Relaxed point defects in InCdNaBr2I2 (Pnma)

Each is one defect in a periodic cell, named by the atoms that it adds and removes. Nearby atoms may have rearranged, and its site needn't be the most stable one. Unless it was free, the lattice is the bulk crystal's, which may come from another functional.

One Br vacancy (Br23Cd12I24In12Na12, charge +1), relaxed in r2SCAN:
83
Lattice="0 -12.8089 0 -13.2577 0 0 0 0 -16.5703" pbc="T T T"
I -4.865 -11.75 -16.175
I -4.859 -7.458 -16.173
I -4.864 -3.223 -16.182
Br -0.956 -11.745 -15.199
Br -0.948 -7.515 -15.173
Br -0.949 -3.168 -15.175
Na -12.11 -9.628 -15.115
Na -12.143 -5.341 -15.051
Na -12.113 -1.056 -15.117
Cd -7.719 -11.748 -14.897
Cd -7.678 -7.487 -14.901
Cd -7.683 -3.199 -14.907
Br -10.311 -11.749 -13.886
Br -10.279 -7.519 -13.9
Br -10.282 -3.163 -13.9
In -2.839 -9.608 -13.792
In -2.837 -1.074 -13.796
In -2.821 -5.341 -13.687
I -6.76 -5.343 -13.089
I -6.802 -9.637 -13.026
I -6.803 -1.057 -13.032
I -0.15 -9.638 -11.774
I -0.042 -5.338 -11.794
I -0.15 -1.04 -11.774
In -9.772 -9.397 -11.48
In -9.771 -1.277 -11.486
Br -3.553 -7.387 -11.016
In -9.331 -5.338 -10.972
Br -3.553 -3.293 -11.016
Br -3.765 -11.745 -10.856
Cd -1.021 -7.449 -9.954
Cd -1.021 -3.23 -9.953
Cd -1.171 -11.744 -9.929
Na -5.435 -5.337 -9.797
Na -5.162 -9.376 -9.741
Br -7.511 -7.483 -9.701
Br -7.512 -3.198 -9.701
Na -5.164 -1.303 -9.744
I -11.421 -11.739 -8.656
I -11.47 -7.485 -8.656
I -11.47 -3.192 -8.658
I -1.767 -9.593 -7.952
I -1.716 -5.342 -7.932
I -1.768 -1.086 -7.948
Br -5.774 -9.699 -6.928
Br -5.777 -0.978 -6.93
Na -7.813 -7.47 -6.777
Br -5.664 -5.34 -6.844
Na -7.814 -3.21 -6.775
Cd -12.126 -9.622 -6.632
Cd -12.16 -5.339 -6.625
Cd -12.129 -1.053 -6.635
Na -7.823 -11.741 -6.266
Br -9.618 -9.556 -5.552
Br -9.614 -5.338 -5.648
Br -9.62 -1.121 -5.555
In -3.813 -11.743 -5.476
In -3.814 -7.483 -5.378
In -3.82 -3.193 -5.384
I -13.137 -11.742 -4.846
I -13.139 -7.478 -4.841
I -13.14 -3.199 -4.841
I -6.518 -7.48 -3.453
I -6.517 -3.198 -3.453
I -6.47 -11.749 -3.402
In -10.443 -7.453 -2.861
In -10.438 -3.223 -2.868
In -10.471 -11.742 -2.798
Br -2.983 -9.598 -2.666
Br -3.03 -5.342 -2.72
Br -2.986 -1.084 -2.665
Cd -5.558 -5.342 -1.658
Na -1.201 -11.747 -1.57
Cd -5.501 -9.586 -1.611
Na -1.186 -7.47 -1.557
Na -1.186 -3.207 -1.561
Cd -5.503 -1.099 -1.611
Br -12.326 -1.064 -1.451
Br -12.328 -9.615 -1.449
Br -12.358 -5.339 -1.408
I -8.381 -9.607 -0.323
I -8.384 -5.341 -0.319
I -8.382 -1.075 -0.33

One Br vacancy (Br23Cd12I24In12Na12, charge -1), relaxed in r2SCAN:
83
Lattice="0 -12.8089 0 -13.2577 0 0 0 0 -16.5703" pbc="T T T"
I -4.638 -11.739 -16.313
I -4.846 -7.464 -16.217
I -4.841 -3.218 -16.216
Br -0.981 -7.432 -15.189
Br -0.979 -3.245 -15.188
Br -0.758 -11.742 -15.102
Na -12.166 -9.462 -15.11
Na -12.165 -1.212 -15.11
Na -12.074 -5.337 -15.036
Cd -7.694 -7.572 -14.916
Cd -7.694 -3.1 -14.917
Cd -9.297 -11.735 -13.906
Br -10.283 -7.519 -13.948
Br -10.282 -3.152 -13.942
In -2.892 -9.642 -13.718
In -2.879 -5.338 -13.71
In -2.892 -1.036 -13.714
I -6.644 -9.582 -13.087
I -6.797 -5.337 -13.14
I -6.642 -1.089 -13.088
I -0.098 -9.599 -11.771
I -0.121 -5.336 -11.778
I -0.099 -1.078 -11.768
In -9.322 -9.644 -11.267
In -9.324 -1.018 -11.284
In -9.426 -5.333 -11.118
Br -3.608 -11.744 -10.979
Br -3.611 -7.469 -10.961
Br -3.608 -3.205 -10.96
Cd -1.06 -11.741 -9.951
Na -5.467 -9.578 -9.905
Cd -1.068 -7.474 -9.936
Cd -1.067 -3.203 -9.936
Na -5.469 -1.097 -9.907
Na -5.44 -5.337 -9.843
Br -7.55 -11.739 -9.716
Br -7.58 -7.439 -9.678
Br -7.579 -3.234 -9.685
I -11.474 -11.739 -8.67
I -11.483 -7.477 -8.669
I -11.484 -3.195 -8.678
I -1.73 -9.617 -7.917
I -1.73 -5.337 -7.919
I -1.729 -1.058 -7.922
Br -5.662 -9.603 -6.919
Br -5.66 -5.336 -6.899
Br -5.663 -1.071 -6.923
Na -7.766 -11.741 -6.757
Na -7.764 -7.469 -6.731
Na -7.763 -3.203 -6.742
Cd -12.121 -9.612 -6.63
Cd -12.112 -5.336 -6.633
Cd -12.123 -1.062 -6.629
Br -9.577 -9.613 -5.629
Br -9.564 -5.334 -5.648
Br -9.576 -1.062 -5.629
In -3.801 -11.74 -5.399
In -3.788 -7.485 -5.423
In -3.792 -3.188 -5.426
I -13.1 -11.738 -4.81
I -13.097 -7.474 -4.825
I -13.099 -3.205 -4.824
I -6.502 -11.742 -3.501
I -6.473 -7.481 -3.48
I -6.474 -3.195 -3.482
In -10.383 -11.747 -2.791
Br -3.02 -9.562 -2.752
In -10.344 -7.494 -2.765
In -10.34 -3.187 -2.77
Br -3.016 -1.115 -2.751
Br -2.978 -5.339 -2.693
Cd -5.537 -5.339 -1.658
Cd -5.57 -9.651 -1.588
Na -1.19 -7.463 -1.572
Na -1.189 -3.214 -1.572
Cd -5.568 -1.028 -1.587
Na -1.348 -11.742 -1.453
Br -12.342 -9.61 -1.435
Br -12.297 -5.339 -1.397
Br -12.341 -1.065 -1.433
I -8.344 -9.611 -0.371
I -8.351 -1.062 -0.373
I -8.351 -5.337 -0.348

One I vacancy (Br24Cd12I23In12Na12, charge +1), loosely relaxed in r2SCAN:
83
Lattice="0 -12.8089 0 -13.2577 0 0 0 0 -16.5703" pbc="T T T"
I -4.877 -11.744 -16.203
I -4.87 -7.471 -16.2
I -4.868 -3.207 -16.201
Br -0.942 -11.742 -15.158
Na -12.057 -9.623 -15.062
Br -0.924 -7.48 -15.126
Br -0.922 -3.193 -15.127
Na -12.057 -1.052 -15.064
Na -12.066 -5.337 -15.007
Cd -7.733 -11.741 -14.933
Cd -7.734 -7.471 -14.928
Cd -7.732 -3.203 -14.93
Br -10.265 -11.743 -13.92
Br -10.275 -7.48 -13.915
Br -10.273 -3.193 -13.914
In -2.821 -9.577 -13.793
In -2.818 -1.097 -13.79
In -2.823 -5.336 -13.708
I -6.754 -9.603 -13.115
I -6.758 -5.337 -13.118
I -6.754 -1.071 -13.116
I -0.101 -9.658 -11.711
I -0.094 -5.334 -11.735
I -0.095 -1.012 -11.71
In -9.424 -9.572 -11.213
In -9.428 -5.338 -11.159
In -9.429 -1.106 -11.224
Br -3.869 -11.742 -11.009
Br -3.631 -7.493 -10.925
Br -3.63 -3.18 -10.926
Cd -1.391 -11.741 -10.123
Cd -1.095 -7.473 -9.964
Cd -1.096 -3.196 -9.96
Na -5.529 -9.583 -9.805
Na -5.43 -5.337 -9.81
Na -5.53 -1.093 -9.805
Br -7.701 -11.742 -9.681
Br -7.572 -7.452 -9.717
Br -7.572 -3.226 -9.719
I -11.485 -7.533 -8.633
I -11.475 -3.142 -8.636
I -1.597 -9.686 -7.964
I -1.605 -0.988 -7.959
I -1.713 -5.34 -7.93
Br -5.655 -9.61 -6.883
Br -5.683 -5.337 -6.87
Br -5.658 -1.064 -6.883
Na -7.758 -11.741 -6.768
Na -7.805 -7.472 -6.772
Na -7.808 -3.203 -6.775
Cd -12.147 -5.336 -6.655
Cd -12.184 -9.372 -6.443
Cd -12.185 -1.303 -6.441
Br -9.615 -9.632 -5.733
Br -9.613 -1.047 -5.72
Br -9.64 -5.339 -5.609
In -3.802 -11.741 -5.418
In -3.82 -7.467 -5.422
In -3.822 -3.205 -5.426
I -13.008 -11.736 -4.969
I -13.204 -7.396 -4.708
I -13.211 -3.286 -4.702
I -6.492 -11.742 -3.479
I -6.499 -7.474 -3.473
I -6.5 -3.199 -3.472
In -10.394 -11.742 -2.799
In -10.429 -7.456 -2.77
In -10.425 -3.218 -2.778
Br -2.972 -9.609 -2.662
Br -2.972 -1.066 -2.662
Br -2.976 -5.338 -2.649
Cd -5.513 -9.607 -1.659
Cd -5.516 -5.338 -1.66
Cd -5.512 -1.069 -1.659
Na -1.225 -11.742 -1.505
Na -1.218 -7.483 -1.469
Na -1.219 -3.193 -1.468
Br -12.326 -9.631 -1.443
Br -12.304 -5.338 -1.361
Br -12.325 -1.044 -1.445
I -8.382 -9.605 -0.379
I -8.379 -5.338 -0.379
I -8.382 -1.069 -0.38

One I vacancy (Br24Cd12I23In12Na12, charge -1), relaxed in r2SCAN:
83
Lattice="0 -12.8089 0 -13.2577 0 0 0 0 -16.5703" pbc="T T T"
I -4.831 -7.46 -16.134
I -4.834 -3.214 -16.138
I -4.745 -11.742 -15.999
Br -0.91 -7.466 -15.204
Br -0.909 -3.207 -15.209
Br -0.898 -11.744 -15.104
Na -12.071 -5.337 -15.063
Na -12.044 -9.611 -15
Cd -7.604 -7.498 -14.978
Cd -7.605 -3.168 -14.984
Na -12.035 -1.062 -15.002
Cd -7.541 -11.738 -14.95
Br -10.199 -7.47 -14.011
Br -10.195 -3.203 -14.008
Br -10.149 -11.739 -13.888
In -2.946 -5.336 -13.875
In -2.948 -9.618 -13.818
In -2.944 -1.059 -13.823
I -6.796 -5.333 -13.063
I -6.746 -9.575 -13.022
I -6.746 -1.095 -13.026
I -0.141 -9.596 -11.721
I -0.143 -5.335 -11.732
I -0.143 -1.081 -11.719
In -9.465 -9.584 -11.206
In -9.465 -1.084 -11.208
In -9.421 -5.335 -11.124
Br -3.694 -11.743 -10.922
Br -3.706 -7.477 -10.843
Br -3.705 -3.197 -10.839
Cd -1.146 -11.742 -9.961
Cd -1.144 -7.456 -9.946
Cd -1.143 -3.22 -9.944
Br -7.606 -11.74 -9.718
Na -5.47 -9.603 -9.744
Na -5.453 -5.337 -9.739
Na -5.473 -1.071 -9.745
Br -7.59 -7.456 -9.613
Br -7.593 -3.217 -9.614
I -11.506 -11.742 -8.658
I -11.523 -7.468 -8.629
I -11.527 -3.207 -8.629
I -1.77 -9.624 -7.888
I -1.756 -5.338 -7.877
I -1.77 -1.055 -7.887
Na -7.869 -11.742 -6.826
Br -5.712 -9.68 -6.774
Br -5.684 -5.337 -6.781
Br -5.709 -0.996 -6.776
Na -7.766 -7.474 -6.658
Na -7.766 -3.2 -6.657
Cd -12.151 -9.613 -6.635
Cd -12.159 -5.338 -6.613
Cd -12.151 -1.061 -6.634
Br -9.602 -9.615 -5.617
Br -9.623 -5.337 -5.551
Br -9.602 -1.059 -5.617
In -3.803 -7.51 -5.36
In -3.802 -3.165 -5.364
In -3.611 -11.742 -5.329
I -13.121 -11.742 -4.8
I -13.112 -7.484 -4.786
I -13.113 -3.19 -4.788
I -6.443 -7.604 -3.413
I -6.447 -3.07 -3.416
In -10.398 -7.498 -2.832
In -10.398 -3.177 -2.831
In -10.482 -11.74 -2.719
Br -3.007 -9.656 -2.727
Br -3.017 -5.338 -2.678
Br -3.007 -1.017 -2.729
Cd -5.796 -10.372 -2.456
Cd -5.8 -0.304 -2.477
Na -1.297 -11.742 -1.456
Na -1.209 -7.5 -1.54
Br -12.291 -5.338 -1.45
Cd -5.481 -5.341 -1.503
Na -1.209 -3.173 -1.548
Br -12.33 -9.648 -1.386
Br -12.331 -1.026 -1.389
I -8.293 -9.651 -0.395
I -8.319 -5.335 -0.445
I -8.295 -1.019 -0.396

One Na vacancy (Br24Cd12I24In12Na11, charge -1), relaxed in r2SCAN:
83
Lattice="0 -12.8089 0 -13.2577 0 0 0 0 -16.5703" pbc="T T T"
I -4.875 -11.742 -16.181
I -4.885 -7.483 -16.185
I -4.888 -3.194 -16.186
Br -0.939 -11.743 -15.165
Na -12.07 -9.607 -15.074
Br -0.96 -7.484 -15.129
Na -12.074 -5.337 -15.06
Br -0.959 -3.192 -15.13
Na -12.069 -1.068 -15.074
Cd -7.742 -11.742 -14.934
Cd -7.752 -7.471 -14.939
Cd -7.752 -3.203 -14.938
Br -10.283 -11.742 -13.925
Br -10.296 -7.465 -13.942
Br -10.295 -3.211 -13.939
In -2.827 -9.622 -13.709
In -2.835 -5.339 -13.741
In -2.826 -1.054 -13.714
I -6.772 -9.595 -13.131
I -6.772 -5.34 -13.1
I -6.77 -1.081 -13.129
I -0.113 -9.604 -11.759
I -0.134 -5.338 -11.759
I -0.112 -1.072 -11.76
In -9.406 -9.659 -11.096
In -9.454 -5.344 -11.137
In -9.407 -1.024 -11.096
Br -3.656 -7.48 -10.96
Br -3.655 -3.199 -10.961
Br -3.606 -11.743 -10.923
Cd -1.04 -11.742 -9.919
Cd -1.109 -7.479 -9.949
Cd -1.109 -3.197 -9.948
Br -7.534 -11.746 -9.841
Na -5.447 -9.621 -9.79
Na -5.448 -5.336 -9.802
Na -5.447 -1.064 -9.796
Br -7.574 -7.476 -9.7
Br -7.578 -3.204 -9.702
I -11.503 -3.211 -8.654
I -11.469 -11.741 -8.596
I -11.503 -7.46 -8.649
I -1.771 -5.341 -7.963
I -1.727 -9.595 -7.908
I -1.729 -1.079 -7.909
Br -5.577 -9.473 -6.881
Br -5.74 -5.336 -6.886
Br -5.579 -1.198 -6.886
Na -7.823 -7.557 -6.741
Na -7.824 -3.109 -6.745
Cd -12.16 -9.592 -6.591
Cd -12.136 -5.335 -6.613
Cd -12.162 -1.08 -6.59
Br -9.589 -5.336 -5.646
In -3.946 -11.742 -5.53
In -3.816 -7.421 -5.483
In -3.817 -3.251 -5.489
Br -9.713 -9.512 -5.448
Br -9.714 -1.162 -5.449
I -13.183 -11.739 -4.806
I -13.182 -7.439 -4.807
I -13.182 -3.236 -4.805
I -6.497 -11.742 -3.474
I -6.484 -7.465 -3.452
I -6.483 -3.207 -3.455
In -10.37 -11.741 -2.985
In -10.436 -7.476 -2.906
In -10.437 -3.198 -2.907
Br -2.963 -9.604 -2.633
Br -2.959 -5.338 -2.562
Br -2.962 -1.069 -2.631
Cd -5.505 -9.627 -1.672
Cd -5.505 -1.049 -1.672
Na -1.147 -11.741 -1.559
Cd -5.506 -5.337 -1.643
Na -1.176 -7.473 -1.511
Na -1.176 -3.201 -1.512
Br -12.314 -9.589 -1.428
Br -12.364 -5.337 -1.372
Br -12.313 -1.084 -1.428
I -8.384 -9.608 -0.384
I -8.373 -5.336 -0.379
I -8.384 -1.064 -0.385

One Cd vacancy (Br24Cd11I24In12Na12, charge -2), relaxed in r2SCAN:
83
Lattice="0 -12.8089 0 -13.2577 0 0 0 0 -16.5703" pbc="T T T"
I -4.753 -11.743 -16.295
I -4.811 -7.456 -16.233
I -4.805 -3.229 -16.228
Br -0.963 -11.743 -15.118
Br -0.946 -7.473 -15.142
Br -0.948 -3.203 -15.143
Na -12.071 -9.671 -14.961
Na -12.075 -5.339 -15.035
Na -12.071 -1.006 -14.961
Cd -7.702 -7.6 -14.889
Cd -7.704 -3.075 -14.894
Br -10.303 -7.492 -13.986
Br -10.305 -3.187 -13.987
In -2.959 -9.63 -13.735
In -2.831 -5.338 -13.746
In -2.957 -1.047 -13.739
Br -10.428 -11.744 -13.65
I -6.791 -5.338 -13.151
I -6.712 -9.61 -13.088
I -6.715 -1.069 -13.088
I -0.187 -9.589 -11.731
I -0.135 -5.339 -11.748
I -0.187 -1.086 -11.733
In -9.461 -9.69 -11.462
In -9.463 -0.989 -11.463
Br -3.67 -11.743 -10.953
In -9.374 -5.338 -11.05
Br -3.654 -7.458 -10.932
Br -3.652 -3.218 -10.931
Na -5.592 -9.571 -9.96
Na -5.593 -1.107 -9.961
Cd -1.131 -11.743 -9.931
Cd -1.12 -7.472 -9.923
Cd -1.119 -3.204 -9.926
Na -5.449 -5.337 -9.794
Br -7.609 -11.744 -9.724
Br -7.571 -7.377 -9.627
Br -7.571 -3.301 -9.627
I -11.518 -11.738 -8.662
I -11.524 -7.478 -8.651
I -11.521 -3.199 -8.657
I -1.756 -9.615 -7.892
I -1.757 -5.337 -7.901
I -1.759 -1.063 -7.891
Br -5.671 -9.606 -6.928
Br -5.671 -1.07 -6.93
Na -7.801 -11.742 -6.794
Br -5.624 -5.338 -6.841
Na -7.77 -7.463 -6.726
Na -7.771 -3.213 -6.727
Cd -12.126 -9.612 -6.617
Cd -12.12 -5.338 -6.614
Cd -12.126 -1.063 -6.617
Br -9.58 -9.605 -5.624
Br -9.566 -5.337 -5.642
Br -9.579 -1.07 -5.623
In -3.837 -11.742 -5.435
In -3.775 -7.497 -5.43
In -3.776 -3.178 -5.431
I -13.09 -11.739 -4.788
I -13.093 -7.476 -4.797
I -13.097 -3.202 -4.796
I -6.52 -11.74 -3.556
I -6.438 -7.463 -3.513
I -6.439 -3.217 -3.516
In -10.394 -11.744 -2.692
Br -3.014 -9.57 -2.725
In -10.313 -7.496 -2.716
Br -2.958 -5.338 -2.681
In -10.312 -3.182 -2.717
Br -3.011 -1.108 -2.727
Cd -5.526 -5.339 -1.654
Cd -5.592 -9.652 -1.607
Cd -5.592 -1.029 -1.609
Na -1.35 -11.742 -1.457
Na -1.184 -7.472 -1.516
Na -1.184 -3.204 -1.516
Br -12.33 -9.624 -1.362
Br -12.307 -5.338 -1.371
Br -12.33 -1.05 -1.362
I -8.35 -9.557 -0.435
I -8.322 -5.341 -0.362
I -8.358 -1.112 -0.439

One Cd vacancy (Br24Cd11I24In12Na12, charge -1, atomic moments summing to 0.7 μB), loosely relaxed in r2SCAN:
83
Lattice="0 -12.8089 0 -13.2577 0 0 0 0 -16.5703" pbc="T T T"
I -4.675 -11.746 -16.323
I -4.779 -7.448 -16.251
I -4.828 -3.219 -16.247
Br -0.858 -11.717 -15.063
Br -0.896 -7.501 -15.125
Br -0.999 -3.215 -15.131
Cd -7.642 -7.512 -15.011
Na -12.124 -5.314 -14.996
Na -12.162 -1.108 -14.984
Na -12.018 -9.627 -14.943
Cd -7.688 -3.054 -14.928
Br -10.308 -3.178 -13.972
In -2.77 -9.626 -13.757
Br -10.152 -7.573 -13.759
In -2.867 -5.343 -13.697
In -3.001 -1.048 -13.679
Br -10.28 -11.54 -13.314
I -6.542 -9.622 -13.168
I -6.786 -5.335 -13.155
I -6.745 -1.062 -13.068
I -0.181 -9.572 -11.693
I -0.135 -5.338 -11.742
I -0.173 -1.067 -11.739
In -8.992 -9.736 -11.639
In -9.483 -1.151 -11.351
In -9.471 -5.301 -11.143
Br -3.63 -3.234 -10.978
Br -3.671 -11.779 -10.925
Br -3.666 -7.445 -10.911
Na -5.546 -1.163 -9.971
Cd -1.116 -11.741 -9.895
Br -7.708 -11.59 -9.859
Na -5.395 -9.6 -9.851
Cd -1.125 -7.456 -9.872
Na -5.474 -5.357 -9.854
Cd -1.095 -3.198 -9.91
Br -7.694 -7.586 -9.819
Br -7.578 -3.322 -9.645
I -11.529 -11.73 -8.644
I -11.531 -7.474 -8.632
I -11.524 -3.199 -8.627
I -1.801 -9.616 -7.871
I -1.78 -5.324 -7.888
I -1.775 -1.069 -7.89
Br -5.743 -1.016 -7.011
Br -5.73 -9.611 -6.944
Br -5.699 -5.403 -6.931
Na -7.854 -11.719 -6.767
Na -7.837 -7.487 -6.779
Na -7.788 -3.221 -6.724
Cd -12.154 -9.614 -6.594
Cd -12.133 -5.339 -6.591
Cd -12.145 -1.05 -6.595
Br -9.607 -9.598 -5.603
Br -9.584 -5.346 -5.626
Br -9.598 -1.069 -5.616
In -3.854 -11.751 -5.465
In -3.794 -7.482 -5.435
In -3.795 -3.183 -5.435
I -13.124 -11.742 -4.77
I -13.124 -7.47 -4.785
I -13.127 -3.199 -4.792
I -6.538 -11.738 -3.556
I -6.484 -7.466 -3.514
I -6.494 -3.203 -3.537
Br -3.012 -9.559 -2.759
Br -3.037 -1.13 -2.776
In -10.434 -11.738 -2.697
In -10.355 -7.5 -2.734
Br -2.967 -5.322 -2.739
In -10.359 -3.162 -2.726
Cd -5.523 -5.33 -1.701
Cd -5.577 -9.655 -1.633
Cd -5.597 -1.02 -1.627
Na -1.187 -7.472 -1.535
Na -1.194 -3.203 -1.529
Na -1.402 -11.741 -1.425
Br -12.331 -9.623 -1.34
Br -12.324 -5.335 -1.345
Br -12.362 -1.048 -1.347
I -8.334 -9.575 -0.389
I -8.365 -5.311 -0.376
I -8.358 -1.073 -0.423

One In vacancy (Br24Cd12I24In11Na12, charge -1), relaxed in r2SCAN:
83
Lattice="0 -12.8089 0 -13.2577 0 0 0 0 -16.5703" pbc="T T T"
I -4.901 -11.748 -16.166
I -4.904 -7.471 -16.166
I -4.911 -3.199 -16.173
Br -0.944 -11.744 -15.175
Na -12.069 -9.61 -15.059
Br -0.942 -7.468 -15.143
Br -0.942 -3.209 -15.145
Na -12.068 -1.065 -15.059
Na -12.068 -5.338 -15.05
Cd -7.739 -11.74 -14.923
Cd -7.743 -7.474 -14.925
Cd -7.743 -3.202 -14.922
Br -10.286 -11.741 -13.906
Br -10.291 -7.475 -13.913
Br -10.291 -3.202 -13.911
In -2.831 -9.618 -13.735
In -2.844 -5.341 -13.727
In -2.829 -1.061 -13.739
I -6.778 -9.606 -13.085
I -6.782 -5.341 -13.106
I -6.779 -1.067 -13.084
I -0.127 -9.611 -11.777
I -0.137 -5.332 -11.759
I -0.132 -1.073 -11.772
In -9.48 -5.342 -11.152
In -9.448 -9.622 -11.115
In -9.449 -1.06 -11.117
Br -3.646 -11.744 -10.972
Br -3.661 -7.47 -10.963
Br -3.657 -3.21 -10.959
Cd -1.107 -11.742 -9.938
Cd -1.115 -7.485 -9.93
Cd -1.115 -3.194 -9.93
Na -5.446 -9.607 -9.798
Br -7.599 -7.443 -9.761
Na -5.448 -5.337 -9.799
Br -7.604 -3.237 -9.759
Na -5.447 -1.08 -9.8
Br -7.573 -11.743 -9.674
I -11.493 -11.742 -8.672
I -11.478 -7.473 -8.657
I -11.484 -3.204 -8.662
I -1.76 -9.619 -7.919
I -1.751 -5.332 -7.909
I -1.761 -1.065 -7.926
Br -5.732 -9.471 -6.933
Br -5.689 -5.332 -6.883
Br -5.736 -1.196 -6.935
Na -7.812 -7.457 -6.795
Na -7.815 -3.209 -6.792
Na -7.587 -11.737 -6.658
Cd -12.143 -9.615 -6.633
Cd -12.147 -5.338 -6.637
Cd -12.142 -1.062 -6.63
Br -9.599 -9.618 -5.623
Br -9.602 -5.336 -5.631
Br -9.599 -1.055 -5.614
In -3.869 -7.61 -5.496
In -3.869 -3.043 -5.494
I -13.149 -11.741 -4.84
I -13.12 -7.471 -4.832
I -13.119 -3.207 -4.83
I -6.465 -11.747 -3.444
I -6.502 -7.467 -3.446
I -6.503 -3.201 -3.442
In -10.387 -11.741 -2.904
In -10.433 -7.491 -2.852
In -10.433 -3.184 -2.85
Br -2.951 -5.338 -2.588
Br -2.93 -9.568 -2.546
Br -2.938 -1.109 -2.544
Cd -5.485 -9.632 -1.692
Cd -5.489 -5.339 -1.65
Cd -5.49 -1.044 -1.689
Na -1.194 -11.743 -1.57
Na -1.186 -7.468 -1.508
Na -1.188 -3.207 -1.509
Br -12.299 -9.602 -1.42
Br -12.303 -5.338 -1.408
Br -12.301 -1.073 -1.422
I -8.403 -9.601 -0.352
I -8.399 -5.334 -0.367
I -8.397 -1.071 -0.349

One interstitial Br atom (Br25Cd12I24In12Na12, charge +1), loosely relaxed in r2SCAN:
85
Lattice="0 -12.8089 0 -13.2577 0 0 0 0 -16.5703" pbc="T T T"
I -4.909 -11.726 -16.253
I -4.866 -7.475 -16.22
I -4.926 -3.215 -16.242
Br -0.975 -11.741 -15.207
Cd -7.766 -11.603 -15.17
Na -12.196 -9.528 -15.186
Br -0.986 -7.418 -15.186
Na -12.155 -5.322 -15.16
Br -0.97 -3.137 -15.208
Cd -7.804 -3.344 -15.135
Cd -7.687 -7.48 -14.966
Na -12.047 -1.052 -15.047
Br -10.315 -11.535 -14.25
Br -10.302 -3.324 -14.159
Br -10.246 -7.491 -13.862
In -2.853 -1.036 -13.936
In -2.845 -9.593 -13.74
In -2.835 -5.271 -13.735
I -6.795 -9.676 -13.166
I -6.786 -5.299 -13.169
I -6.528 -1.081 -13.213
I -0.091 -9.581 -11.812
I -0.109 -5.262 -11.791
I -0.498 -1.027 -11.778
In -9.778 -9.767 -11.558
Br -10.416 -0.907 -11.352
In -9.608 -5.438 -11.339
Br -3.559 -7.431 -11.087
Br -3.671 -11.594 -10.965
Br -3.723 -3.22 -10.909
In -8.028 -1.075 -10.886
Cd -1.028 -7.416 -9.972
Cd -1.126 -11.653 -9.908
Na -5.357 -9.413 -9.881
Br -7.594 -7.431 -9.891
Na -5.344 -5.449 -9.854
Cd -1.157 -3.195 -9.904
Br -7.268 -11.872 -9.505
Br -7.432 -3.151 -9.531
Na -4.678 -0.965 -9.325
I -11.504 -7.423 -8.688
I -11.579 -11.651 -8.555
I -11.591 -3.163 -8.589
I -1.82 -9.52 -7.965
I -1.83 -5.323 -7.951
I -1.837 -1.009 -7.864
Br -5.778 -9.574 -6.979
Na -7.923 -7.445 -6.968
Br -5.778 -5.329 -6.957
Br -5.681 -1.077 -6.653
Cd -12.205 -9.554 -6.601
Cd -12.202 -5.276 -6.637
Cd -12.162 -1.02 -6.564
Na -7.799 -11.711 -6.468
Na -7.804 -3.18 -6.464
Br -9.649 -9.535 -5.601
In -3.902 -7.462 -5.597
Br -9.655 -5.333 -5.625
Br -9.63 -1.031 -5.561
In -3.75 -11.673 -5.351
In -3.759 -3.256 -5.368
I -13.205 -7.415 -4.863
I -13.204 -11.704 -4.778
I -13.194 -3.154 -4.785
I -6.502 -7.462 -3.585
I -6.526 -11.723 -3.467
I -6.527 -3.22 -3.458
In -10.431 -7.43 -3.01
In -10.498 -11.695 -2.825
In -10.501 -3.183 -2.823
Br -2.985 -9.598 -2.685
Br -2.986 -5.319 -2.675
Br -2.998 -1.05 -2.74
Cd -5.527 -9.549 -1.736
Cd -5.524 -5.392 -1.717
Cd -5.516 -1.074 -1.703
Na -1.181 -11.719 -1.573
Na -1.211 -7.442 -1.572
Na -1.185 -3.177 -1.574
Br -12.362 -9.556 -1.486
Br -12.358 -5.313 -1.474
Br -12.324 -1.036 -1.412
I -8.393 -9.49 -0.531
I -8.409 -5.444 -0.509
I -8.381 -1.063 -0.387
